Relaxed structures from a DFT study of an Al dangling bond (backed by three N) near the interface of Si3N4 on the polar faces of Al0.25Ga0.75N

They can include metastable forms and reference structures, such as a clean host or a free molecule. Learned potentials proposed many of the starting structures, and made any amorphous part.

A periodic cell (Al40Ga110H41N292Si100, net moment 1 μB), relaxed in HSE06:
583
Lattice="11.0371 11.4701 0 -11.9201 11.4701 0 -0.3003 -0.2072 23.7841" pbc="T T T"
H -4.182 10.317 0.019
H 7.297 10.318 0.02
N 0.04 6.633 0.531
N -1.722 12.673 0.473
N 9.757 12.673 0.473
N -0.402 18.103 0.532
N -2.305 4.41 0.676
N -2.747 15.881 0.676
N 0.751 3.524 0.834
N 2.124 8.902 0.846
N -0.915 9.683 0.827
N -7.173 11.077 0.768
N 4.306 11.077 0.769
N -4.928 13.452 0.8
N 6.551 13.452 0.801
N -8.088 14.186 0.829
N 3.39 14.186 0.831
N 0.309 14.995 0.835
N -5.831 16.498 0.761
N 5.648 16.498 0.763
N 1.682 20.372 0.846
N -1.357 21.153 0.828
N -3.173 7.374 0.918
N -6.234 8.043 0.915
N 5.245 8.043 0.915
N -3.614 18.845 0.919
N 3.1 5.808 0.962
N -4.007 10.422 1.006
N 7.472 10.422 1.007
N -10.284 11.888 0.958
N 1.196 11.888 0.958
N 2.659 17.278 0.963
Ga -3.176 13.97 1.242
Ga 8.302 13.97 1.243
Ga -1.338 7.859 1.332
Al -2.227 10.971 1.319
Al 9.252 10.972 1.32
Ga -1.779 19.33 1.334
Al 0.406 1.681 1.355
Ga -0.526 4.874 1.392
Ga -3.645 5.575 1.441
Ga 1.788 7.053 1.373
Al 0.839 10.191 1.424
Ga -5.382 11.745 1.421
Ga 6.097 11.746 1.423
Ga -8.557 12.365 1.434
Ga 2.922 12.365 1.435
Al -0.036 13.151 1.355
Ga -6.233 14.663 1.395
Ga 5.246 14.663 1.397
Ga -0.969 16.344 1.392
Ga -4.087 17.045 1.44
Ga 1.346 18.523 1.374
Al 0.397 21.662 1.425
Ga 2.579 4.096 1.456
Al 4.764 6.27 1.452
Ga -4.49 8.632 1.545
Ga 6.989 8.633 1.545
Ga -7.578 9.331 1.495
Ga 3.902 9.331 1.496
Ga 2.138 15.566 1.457
Al 4.322 17.74 1.454
N -2.251 10.939 3.235
N 9.229 10.939 3.237
N 0.358 1.758 3.272
N -2.686 2.517 3.252
N -0.514 4.849 3.306
N -1.376 7.843 3.292
N 0.862 10.077 3.33
N -0.083 13.228 3.272
N -3.128 13.987 3.251
N -0.956 16.319 3.306
N -1.817 19.313 3.294
N 0.42 21.548 3.331
N 2.575 4.056 3.402
N -3.652 5.549 3.365
N -6.651 6.33 3.374
N 4.827 6.331 3.373
N 1.733 7.114 3.369
N -7.581 9.323 3.42
N 3.899 9.323 3.421
N -5.393 11.676 3.369
N 6.087 11.676 3.371
N -8.426 12.427 3.381
N 3.054 12.427 3.382
N -6.258 14.794 3.354
N 5.221 14.793 3.356
N 2.134 15.526 3.404
N -4.094 17.019 3.364
N 1.291 18.585 3.371
N -4.529 8.615 3.452
N 6.95 8.615 3.453
Ga -1.38 1.244 3.942
Ga -2.275 4.288 3.949
Al 3.042 5.831 3.917
Ga -0.931 9.649 3.93
Ga -10.233 11.919 3.916
Ga 1.246 11.919 3.915
Ga -1.822 12.714 3.94
Ga -4.922 13.485 3.925
Ga 6.558 13.485 3.927
Ga -2.717 15.759 3.949
Al 2.6 17.301 3.918
Ga -1.373 21.119 3.933
Ga 0.803 3.523 3.963
Ga -0.033 6.609 3.991
Ga -3.147 7.343 3.977
Al -6.262 8.08 4.014
Al 5.217 8.08 4.014
Al 2.14 8.855 3.997
Ga -4.025 10.436 3.969
Ga 7.455 10.437 3.971
Ga -7.133 11.145 4.035
Ga 4.346 11.145 4.035
Ga -8.016 14.227 3.987
Ga 3.463 14.227 3.988
Ga 0.362 14.993 3.963
Al -5.831 16.527 3.973
Al 5.648 16.527 3.974
Ga -0.474 18.079 3.992
Ga -3.589 18.813 3.977
Al 1.698 20.325 3.998
N 3.001 5.844 5.845
N 2.559 17.314 5.847
N -1.379 1.228 5.894
N 0.776 3.545 5.918
N -2.226 4.3 5.9
N -5.37 5.043 5.859
N -0.03 6.56 5.94
N -3.142 7.36 5.913
N -6.285 8.13 5.893
N 5.195 8.13 5.893
N -9.313 8.853 5.899
N 2.166 8.853 5.898
N -0.942 9.652 5.881
N -4.055 10.456 5.921
N 7.426 10.457 5.923
N -10.224 11.932 5.89
N 1.254 11.932 5.889
N -1.822 12.698 5.893
N -4.931 13.429 5.899
N 6.549 13.429 5.901
N -8.024 14.221 5.928
N 3.455 14.221 5.929
N 0.334 15.015 5.918
N -2.667 15.771 5.899
N -5.811 16.514 5.858
N -0.472 18.029 5.942
N -3.583 18.831 5.913
N -1.383 21.123 5.884
N -7.109 11.13 5.985
N 4.371 11.13 5.986
Ga -2.714 2.499 6.515
Ga 2.571 4.053 6.519
Al -0.495 4.803 6.521
Ga -3.604 5.558 6.497
Ga -6.704 6.32 6.514
Ga 4.775 6.321 6.514
Al 1.724 7.094 6.489
Ga -1.365 7.874 6.533
Ga -4.502 8.645 6.504
Ga 6.978 8.646 6.505
Al -7.583 9.365 6.524
Al 3.897 9.365 6.523
Ga -10.645 10.148 6.549
Ga 0.833 10.147 6.546
Ga -2.267 10.917 6.542
Ga 9.213 10.919 6.547
Al -5.371 11.684 6.531
Al 6.109 11.684 6.532
Ga -3.157 13.969 6.511
Ga -6.25 14.729 6.531
Ga 5.229 14.729 6.532
Ga 2.129 15.522 6.52
Al -0.936 16.272 6.522
Ga -4.045 17.028 6.497
Al 1.282 18.565 6.49
Ga -1.806 19.344 6.534
Ga 0.387 1.738 6.556
Ga -8.466 12.436 6.563
Ga 3.013 12.435 6.562
Ga -0.055 13.208 6.555
N -0.488 4.792 8.416
N -3.65 5.553 8.433
N 1.727 7.096 8.379
N -4.532 8.626 8.448
N 6.948 8.628 8.45
N -7.555 9.329 8.414
N 3.924 9.329 8.413
N -5.383 11.686 8.435
N 6.099 11.687 8.437
N -0.928 16.26 8.418
N -4.091 17.024 8.432
N 1.286 18.566 8.381
N 0.42 1.702 8.527
N -2.716 2.501 8.459
N 2.614 4.009 8.479
N -6.651 6.315 8.474
N 4.828 6.316 8.473
N -1.373 7.911 8.474
N -10.631 10.193 8.523
N 0.847 10.191 8.519
N -2.266 10.915 8.493
N 9.216 10.918 8.5
N -8.497 12.472 8.526
N 2.984 12.471 8.524
N -0.023 13.17 8.526
N -3.162 13.972 8.453
N -6.287 14.755 8.489
N 5.193 14.754 8.491
N 2.171 15.478 8.481
N -1.813 19.381 8.474
Ga -2.278 4.311 9.029
Ga -0.037 6.603 9.024
Ga -3.164 7.359 9.015
Al -6.255 8.089 9.028
Al 5.225 8.09 9.028
Ga -2.72 15.78 9.027
Al -5.812 16.504 9.049
Ga -0.479 18.072 9.025
Ga -3.605 18.83 9.016
Ga -1.382 1.238 9.119
Ga 0.845 3.518 9.126
Al -5.371 5.033 9.05
Ga 3.023 5.815 9.089
Ga -9.324 8.858 9.111
Ga 2.156 8.857 9.107
Ga -4.051 10.408 9.083
Ga 7.431 10.41 9.088
Ga -7.168 11.134 9.064
Ga 4.313 11.134 9.063
Ga -1.831 12.706 9.107
Ga -4.938 13.469 9.09
Ga 6.543 13.469 9.093
Al -8.021 14.229 9.101
Al 3.458 14.228 9.101
Ga 0.403 14.985 9.129
Ga 2.581 17.285 9.089
Ga -0.918 9.694 9.189
Al -10.202 11.927 9.17
Al 1.278 11.923 9.165
Ga -1.359 21.163 9.191
N -5.35 5 10.944
N -0.018 6.643 10.948
N -3.136 7.38 10.924
N -6.268 8.084 10.916
N 5.214 8.085 10.916
N -5.791 16.471 10.943
N -0.459 18.109 10.948
N -3.577 18.85 10.924
N -2.282 4.313 10.953
N 2.967 5.843 11.036
N -4.047 10.409 11.046
N -7.213 11.047 11.005
N 4.269 11.047 11.004
N -8.015 14.236 11.001
N 3.463 14.235 11.001
N -2.724 15.782 10.951
N 2.523 17.311 11.037
N -1.395 1.299 11.074
N 0.823 3.505 11.121
N -9.302 8.806 11.079
N 2.179 8.806 11.076
N 7.438 10.412 11.053
N -10.229 11.924 11.103
N 1.248 11.921 11.088
N -1.851 12.765 11.05
N -4.881 13.449 11.061
N 6.601 13.45 11.064
N 0.38 14.966 11.126
N -0.921 9.755 11.209
N -1.361 21.219 11.209
Ga -0.51 4.867 11.524
Ga -0.951 16.333 11.525
Al -2.689 2.58 11.581
Ga -3.618 5.619 11.581
Ga -6.696 6.27 11.557
Ga 4.784 6.272 11.556
Ga -1.381 7.9 11.602
Ga -4.496 8.594 11.564
Ga 6.985 8.596 11.565
Al -7.553 9.264 11.601
Al 3.928 9.264 11.599
Ga -5.453 11.636 11.59
Ga 6.027 11.637 11.594
Al -0.087 13.177 11.644
Al -3.133 14.048 11.576
Ga -6.249 14.7 11.627
Ga 5.229 14.698 11.628
Ga -4.059 17.089 11.58
Ga -1.822 19.366 11.602
Al 0.37 1.72 11.688
Al 1.669 7.072 11.674
Ga -8.438 12.44 11.708
Ga 3.037 12.436 11.702
Al 1.227 18.541 11.675
Ga 2.605 4.058 11.78
Ga -2.347 11.027 11.753
Ga 9.142 11.025 11.764
Ga 2.163 15.527 11.78
Ga -10.54 10.116 11.873
Ga 0.943 10.117 11.864
H -0.203 12.977 13.223
H -8.176 12.601 13.293
H 3.273 12.592 13.286
N -2.539 2.945 13.387
N -5.824 11.486 13.422
N 5.65 11.492 13.426
N -2.979 14.415 13.382
N -0.685 5.2 13.452
N -3.404 5.767 13.496
N -6.471 6.1 13.455
N 5.01 6.102 13.453
N 1.386 7.157 13.546
N -1.494 7.812 13.494
N -4.505 8.274 13.451
N 6.975 8.275 13.452
N -1.125 16.667 13.452
N -3.844 17.236 13.495
N 0.945 18.623 13.548
N -1.934 19.28 13.495
N -7.427 8.684 13.555
N 4.053 8.686 13.553
N 2.949 4.282 13.655
N -6.35 14.609 13.729
N 5.127 14.607 13.732
N 2.505 15.747 13.658
N -9.907 9.827 13.815
N 1.569 9.832 13.814
N -2.902 11.474 13.807
N 8.573 11.473 13.814
H -0.02 4.535 13.87
Si -2.328 4.566 13.929
H -7.22 9.616 13.945
H 4.259 9.618 13.944
H -5.38 14.861 13.947
H 6.096 14.86 13.949
Si -2.769 16.034 13.928
H -0.461 16.002 13.876
Si -3.089 7.409 14.006
Si -5.995 7.611 14.041
Si 5.484 7.612 14.041
Si -3.53 18.878 14.007
Si -0.221 6.84 14.112
Si -0.662 18.307 14.114
Si -7.371 16.122 14.212
Si 4.105 16.12 14.215
H 0.455 2.643 14.292
Si 2.377 8.347 14.312
H 0.007 14.119 14.306
Si 1.937 19.813 14.314
H -2.162 10.983 14.358
H 9.309 10.98 14.367
Si -6.321 12.818 14.444
Si -4.525 11.194 14.487
Si 6.949 11.193 14.491
Si 5.161 12.822 14.453
Si -3.083 13.196 14.566
Si 8.392 13.195 14.569
N 0.552 3.383 14.996
N 0.111 14.859 15.009
Si 2.172 3.905 15.117
Si -10.587 10.604 15.104
Si 0.895 10.605 15.11
N -4.664 12.859 15.145
Si 1.73 15.376 15.125
N 6.814 12.86 15.152
N -10.405 12.281 15.356
N 1.083 12.276 15.381
N -0.808 10.653 15.531
N -1.251 22.119 15.531
N -2.275 4.317 15.596
N -2.718 15.787 15.595
N -3.022 7.855 15.713
N -8.557 14.213 15.701
N 2.925 14.215 15.708
N -3.462 19.325 15.714
N -1.381 1.838 15.763
N -5.797 7.656 15.753
N 5.682 7.655 15.753
N -4.895 10.181 15.787
N 6.581 10.18 15.789
N -7.267 11.943 15.764
N 4.214 11.945 15.771
N -1.823 13.309 15.766
N -0.393 6.79 15.864
N -7.226 16.306 15.945
N 4.254 16.308 15.947
N -0.834 18.258 15.866
Si -0.863 3.458 16.02
N -8.678 8.049 16.007
N 2.802 8.048 16.004
Si -1.306 14.929 16.024
Si -0.103 0.807 16.132
Si -0.541 12.28 16.135
Si -8.904 12.652 16.132
Si 2.579 12.654 16.145
H -2.433 5.107 16.205
N 1.938 5.252 16.247
H -2.881 16.577 16.202
Si -4.451 8.592 16.288
Si 7.028 8.59 16.29
N 1.499 16.724 16.253
Si -1.679 7.584 16.747
Si -7.112 7.933 16.746
Si 4.366 7.932 16.744
N -10.195 10.035 16.745
N 1.279 10.023 16.748
Si -2.119 19.053 16.747
Si -6.215 10.87 16.773
Si 5.263 10.869 16.777
Si -7.395 14.815 16.837
Si 4.087 14.818 16.842
H -5.515 13.526 16.921
H 5.966 13.528 16.926
Si 0.485 5.752 17.002
Si 0.043 17.221 17.005
Si 3.431 5.396 17.051
Si -0.371 10.201 17.15
Si 2.992 16.868 17.055
Si -0.809 21.671 17.15
Si -8.974 9.167 17.443
Si 2.503 9.163 17.445
N -7.242 9.58 17.375
N 4.236 9.578 17.376
N -0.413 4.213 17.462
N -0.858 15.686 17.467
N -6.24 13.831 17.576
N 5.241 13.833 17.58
H -4.672 6.054 17.695
H -5.113 17.525 17.697
N -1.185 8.916 17.787
N -9.342 12.831 17.777
N 2.144 12.832 17.789
N -1.621 20.385 17.788
N -0.15 0.316 17.856
N -2.08 6.431 17.941
N 4.044 6.705 17.948
N -0.59 11.786 17.859
N -2.522 17.904 17.943
N -4.403 8.772 18.004
N 7.076 8.772 18.005
N -5.083 11.595 18.03
N 6.396 11.595 18.032
N 3.606 18.177 17.951
N 3.488 4.008 18.055
N 3.05 15.481 18.061
H -9.889 12.091 18.187
H 1.581 12.098 18.19
N 0.6 6.748 18.436
N 0.158 18.218 18.438
H -3.18 13.616 18.527
H 8.295 13.617 18.534
Si -3.551 5.996 18.649
Si -4.117 10.365 18.728
Si 7.362 10.364 18.73
Si -3.993 17.467 18.651
Si -9.252 14.202 18.791
Si 2.229 14.205 18.797
Si -1.42 3.894 18.901
Si -1.862 15.364 18.905
N -1.831 2.213 18.975
Si -6.024 12.755 19.007
Si 5.457 12.755 19.01
N -2.273 13.683 18.978
N -3.126 4.433 19.198
Si -0.913 6.516 19.225
N -9.375 8.849 19.18
N 2.104 8.847 19.183
N -3.568 15.903 19.199
Si -1.355 17.987 19.227
Si -1.118 0.688 19.274
Si -1.559 12.157 19.275
N -2.507 10.676 19.352
N 8.972 10.676 19.351
Si -1.376 9.3 19.486
Si -1.816 20.771 19.486
Si -4.981 8.129 19.567
Si 6.497 8.128 19.567
Si 4.268 6.282 19.668
Si 3.827 17.753 19.671
N 1.299 3.033 19.824
Si 1.598 7.267 19.784
N -6.944 11.408 19.808
N 4.535 11.409 19.811
N 0.858 14.505 19.827
Si 1.157 18.739 19.784
N -0.548 4.981 19.928
N -0.991 16.452 19.932
N -8.106 13.765 19.97
N 3.372 13.767 19.979
N -6.502 16.38 20.025
N 4.978 16.38 20.028
N 2.558 5.863 20.123
N -3.984 6.865 20.099
N -6.588 7.93 20.118
N 4.89 7.929 20.117
N 2.117 17.335 20.125
N -4.426 18.335 20.1
N -1.586 7.777 20.168
N -4.843 9.757 20.168
N 6.636 9.756 20.169
N -5.527 13.959 20.221
N 5.953 13.959 20.224
N -2.028 19.248 20.169
Si -4.377 4.059 20.294
Si -4.819 15.528 20.293
N -0.03 9.893 20.436
Si -9.763 10.066 20.42
Si 1.715 10.066 20.421
N -9.785 11.793 20.355
N 1.694 11.792 20.359
N -0.471 21.363 20.436
Si 1.123 4.661 20.465
Si 0.681 16.133 20.468
Si -6.698 9.744 20.649
Si -7.03 14.84 20.607
Si 4.451 14.841 20.612
Si 4.78 9.744 20.65
Si -8.152 12.204 20.651
Si 3.327 12.205 20.654
Si 1.125 1.602 20.904
Si 0.684 13.073 20.906
N -0.492 0.938 20.996
H -0.387 10.705 20.952
N -0.934 12.408 20.998
H -0.829 22.175 20.952
Si -2.79 7.376 21.318
H 0.146 8.223 21.346
Si -3.232 18.846 21.319
H -0.296 19.694 21.347
N 0.692 7.364 21.396
N 0.25 18.835 21.397
N -8.341 9.892 21.515
N 3.138 9.892 21.516
Si -4.219 10.092 21.766
Si 7.259 10.092 21.767
N -4.134 4.326 22.033
N -3.548 11.746 22.021
N 7.931 11.746 22.02
N -4.576 15.795 22.032
N 0.77 4.829 22.179
N -1.937 6.03 22.211
N -3.283 8.743 22.174
N 8.195 8.743 22.176
N 0.329 16.3 22.182
N -2.379 17.501 22.212
N -5.95 10.151 22.252
N 5.528 10.15 22.253
H -4.353 12.295 22.338
H 7.126 12.295 22.336
N -7.856 12.412 22.329
N 3.623 12.412 22.331
N -7.416 15.114 22.263
N 4.064 15.115 22.268
Si -1.669 1.255 22.376
N 1.664 2.298 22.393
N -1.373 3.034 22.382
H -6.019 6.14 22.393
H 5.459 6.139 22.39
Si -2.11 12.725 22.377
N 1.223 13.769 22.395
N -1.814 14.505 22.382
Si -0.171 6.239 22.491
Si -0.613 17.71 22.492
Si -2.523 4.406 22.687
Si -2.966 15.876 22.687
Si -7.429 10.83 22.802
Si 4.05 10.829 22.804
Si -6.161 16.22 22.79
Si 5.319 16.221 22.792
Si 0.366 3.35 22.894
Si -8.502 13.883 22.892
Si 2.978 13.884 22.894
Si -0.076 14.821 22.895
H 1.892 8.684 23.61
H -1.262 9.459 23.589
H 1.45 20.154 23.61
H -1.704 20.929 23.59
H -3.527 7.331 23.693
H -6.504 7.888 23.68
H 4.976 7.889 23.68
H -3.968 18.802 23.694
